Relaxed surfaces of Fe (Fm-3m)

Miller indices refer to the conventional cell with roughly a = 3.7 Å. A slab's termination, or an adsorbate's site, needn't be the most stable one. Unless it was free, the lattice is the bulk crystal's, which may come from another functional.

A (111) slab (Fe5, net moment 14.2 μB), relaxed in r2SCAN:
5
Lattice="2.5801 0 0 -1.29 2.2344 0 0 0 22.5665" pbc="T T F"
Fe 0 0 7.091
Fe 0 1.49 9.18
Fe 1.29 0.745 11.283
Fe 0 0 13.387
Fe 0 1.49 15.475

A (111) slab with F added as an adsorbate (FFe35, net moment 100.1 μB), relaxed in r2SCAN with the first 21 atoms held:
36
Lattice="-1.29 6.7033 0 -6.4502 2.2344 0 0 0 22.5665" pbc="T T F"
Fe 0 0 5.841
Fe -3.87 2.234 5.841
Fe -1.29 2.234 5.841
Fe -5.16 4.469 5.841
Fe -2.58 4.469 5.841
Fe -6.45 6.703 5.841
Fe -3.87 6.703 5.841
Fe -2.58 1.49 7.93
Fe -6.45 3.724 7.93
Fe -3.87 3.724 7.93
Fe -1.29 3.724 7.93
Fe -5.16 5.958 7.93
Fe -2.58 5.958 7.93
Fe -6.45 8.193 7.93
Fe -1.29 0.745 10.033
Fe -5.16 2.979 10.033
Fe -2.58 2.979 10.033
Fe -6.45 5.214 10.033
Fe -3.87 5.214 10.033
Fe -1.29 5.214 10.033
Fe -5.16 7.448 10.033
Fe -6.438 2.844 12.144
Fe -1.302 2.844 12.136
Fe -2.595 5.081 12.148
Fe -6.446 7.318 12.117
Fe -3.864 7.317 12.128
Fe -3.871 2.847 12.185
Fe -5.156 5.086 12.156
Fe -1.288 0.602 14.192
Fe -6.497 5.092 14.191
Fe -1.258 5.099 14.169
Fe -5.159 7.259 14.167
Fe -5.239 2.81 14.296
Fe -2.505 2.826 14.294
Fe -3.87 5.163 14.29
F -3.879 3.544 15.628

A (111) slab (Fe35, net moment 99.7 μB), relaxed in r2SCAN with the first 21 atoms held:
35
Lattice="-1.29 6.7033 0 -6.4502 2.2344 0 0 0 22.5665" pbc="T T F"
Fe 0 0 5.841
Fe -3.87 2.234 5.841
Fe -1.29 2.234 5.841
Fe -5.16 4.469 5.841
Fe -2.58 4.469 5.841
Fe -6.45 6.703 5.841
Fe -3.87 6.703 5.841
Fe -2.58 1.49 7.93
Fe -6.45 3.724 7.93
Fe -3.87 3.724 7.93
Fe -1.29 3.724 7.93
Fe -5.16 5.958 7.93
Fe -2.58 5.958 7.93
Fe -6.45 8.193 7.93
Fe -1.29 0.745 10.033
Fe -5.16 2.979 10.033
Fe -2.58 2.979 10.033
Fe -6.45 5.214 10.033
Fe -3.87 5.214 10.033
Fe -1.29 5.214 10.033
Fe -5.16 7.448 10.033
Fe -6.45 2.815 12.146
Fe -3.87 2.815 12.146
Fe -1.29 2.815 12.147
Fe -5.16 5.05 12.147
Fe -2.58 5.05 12.146
Fe -6.45 7.284 12.144
Fe -3.87 7.284 12.145
Fe -1.29 0.498 14.224
Fe -5.159 2.732 14.225
Fe -2.58 2.733 14.227
Fe -6.451 4.967 14.224
Fe -3.87 4.968 14.227
Fe -1.289 4.969 14.221
Fe -5.16 7.201 14.223
